Relaxed surfaces of ZnAs2Cl2 (R-3m)

Miller indices refer to the conventional cell with roughly a = 3.6 Å, c = 31.3 Å. A slab's termination, or an adsorbate's site, needn't be the most stable one. Unless it was free, the lattice is the bulk crystal's, which may come from another functional.

A (0001) slab (2 As, 2 Cl and 1 Zn atoms), relaxed in r2SCAN+rVV10 with the first atom held:
5
Lattice="3.5543 0 0 -1.7771 3.0781 0 0 0 21.3432" pbc="T T F"
Cl 0 2.052 9.683
Cl 0 0 6.969
Zn 1.777 1.026 8.326
As 0 0 13.025
As 1.777 1.026 14.397

A (1 0 -1 16) slab (14 As, 14 Cl and 7 Zn atoms), relaxed in r2SCAN+rVV10 with the first 15 atoms held:
35
Lattice="3.5543 0 0 0 19.6065 0 0 0 27.4314" pbc="T T F"
Zn 0 0 12.033
Cl 0 2.46 12.019
As 1.777 8.569 12.047
As 1.777 11.038 12.019
Cl 0 17.147 12.047
Cl 1.777 0.117 13.73
Zn 1.777 2.577 13.716
Cl 1.777 5.037 13.702
As 0 11.146 13.73
As 0 13.615 13.702
Cl 0 2.695 15.413
Zn 0 5.155 15.399
Cl 0 7.614 15.385
As 1.777 13.723 15.413
As 1.777 16.192 15.385
As 0 3.867 7.045
Cl 1.777 13.892 7.269
As 1.777 3.331 8.608
Zn 0 14.579 8.591
Cl 0 16.947 8.625
As 1.777 5.828 8.701
As 0 8.434 10.334
Cl 1.777 19.479 10.333
As 0 5.966 10.442
Cl 1.777 14.595 10.412
Zn 1.777 17.006 10.373
Cl 1.777 10.166 17.016
Cl 1.777 5.28 17.096
Zn 1.777 7.753 17.061
As 0 16.294 17.125
As 0 18.79 17.233
Cl 0 7.817 18.806
Zn 0 10.186 18.835
As 1.777 18.254 18.796
Cl 1.777 10.875 20.156

A (1 0 -1 16) slab (14 As, 14 Cl and 7 Zn atoms), relaxed in r2SCAN+rVV10 with the first 15 atoms held:
35
Lattice="3.5543 0 0 0 19.6065 0 0 0 27.4314" pbc="T T F"
Zn 0 0 12.033
Cl 0 2.46 12.019
As 1.777 8.569 12.047
As 1.777 11.038 12.019
Cl 0 17.147 12.047
Cl 1.777 0.117 13.73
Zn 1.777 2.577 13.716
Cl 1.777 5.037 13.702
As 0 11.146 13.73
As 0 13.615 13.702
Cl 0 2.695 15.413
Zn 0 5.155 15.399
Cl 0 7.614 15.385
As 1.777 13.723 15.413
As 1.777 16.192 15.385
As 0 3.924 7.034
Cl 1.777 13.901 7.262
As 1.777 3.327 8.577
Zn 0 14.586 8.584
Cl 0 16.954 8.624
As 1.777 5.82 8.713
As 0 8.422 10.332
Cl 1.777 19.48 10.334
Cl 1.777 14.597 10.406
Zn 1.777 17.007 10.374
As 0 5.96 10.464
Cl 1.777 10.164 17.02
Cl 1.777 5.279 17.095
Zn 1.777 7.752 17.061
As 0 16.281 17.136
As 0 18.774 17.297
Cl 0 7.812 18.807
Zn 0 10.18 18.841
As 1.777 18.172 18.837
Cl 1.777 10.868 20.162

A (11-26) slab (14 As, 14 Cl and 7 Zn atoms), relaxed in r2SCAN+rVV10:
35
Lattice="6.1562 0 0 2.0521 11.2937 0 0 0 24.9147" pbc="T T F"
Cl 3.881 7.643 6.857
As 4.64 1.929 7.286
Cl 6.398 9.803 7.403
Zn 2.067 8.586 7.699
As 3.671 4.081 7.834
As 2.487 2.084 8.581
Cl 7.095 6.816 8.753
As 5.789 3.291 8.943
Zn 5.137 8.312 8.855
Cl 3.179 9.682 9.459
Cl 4.06 6.581 10.396
As 5.172 1.621 10.669
Zn 2.05 7.853 10.821
As 3.032 2.714 10.92
Cl 6.199 9.138 11.039
Cl 7.157 6.047 12.082
As 1.938 0.929 12.23
Zn 5.13 7.379 12.457
As 6.27 2.535 12.684
Cl 3.104 8.711 12.833
Cl 4.061 5.619 13.875
As 5.176 0.749 13.994
Zn 2.054 6.905 14.093
As 3.037 1.843 14.246
Cl 6.2 8.176 14.519
Cl 0.925 5.075 15.456
As 2.419 0.173 15.972
Zn 5.123 6.445 16.06
Cl 3.165 7.942 16.162
As 5.721 1.379 16.334
As 6.59 10.676 17.08
Zn 2.037 6.171 17.216
Cl 3.863 4.954 17.511
As 3.568 1.535 17.629
Cl 6.379 7.114 18.058

A (0 1 -1 11) slab (12 As, 12 Cl and 6 Zn atoms), relaxed in r2SCAN+rVV10:
30
Lattice="3.5543 0 0 1.7771 15.5659 0 0 0 25.0928" pbc="T T F"
As 1.777 6.717 6.815
Cl 3.554 13.827 7.031
Cl 1.777 1.487 7.165
Zn 3.554 0.034 7.511
As 3.554 8.161 7.614
As 3.554 4.438 9.081
Cl 1.777 11.552 9.087
As 1.777 6.185 9.259
Zn 3.554 13.215 9.354
Cl 1.777 14.933 9.76
Cl 3.554 9.345 11.217
As 1.777 2.394 11.331
As 3.554 4.105 11.529
Zn 1.777 11.02 11.488
Cl 3.554 12.701 11.757
Cl 1.777 7.158 13.336
As 3.554 0.188 13.564
Zn 3.554 8.839 13.605
As 1.777 1.899 13.762
Cl 1.777 10.513 13.876
Cl 3.554 4.926 15.333
Zn 1.777 6.643 15.739
As 3.554 13.674 15.834
Cl 3.554 8.307 16.006
As 1.777 15.421 16.012
As 1.777 11.697 17.479
Zn 3.554 4.259 17.582
Cl 1.777 2.806 17.928
Cl 1.777 6.032 18.061
As 3.554 13.142 18.277
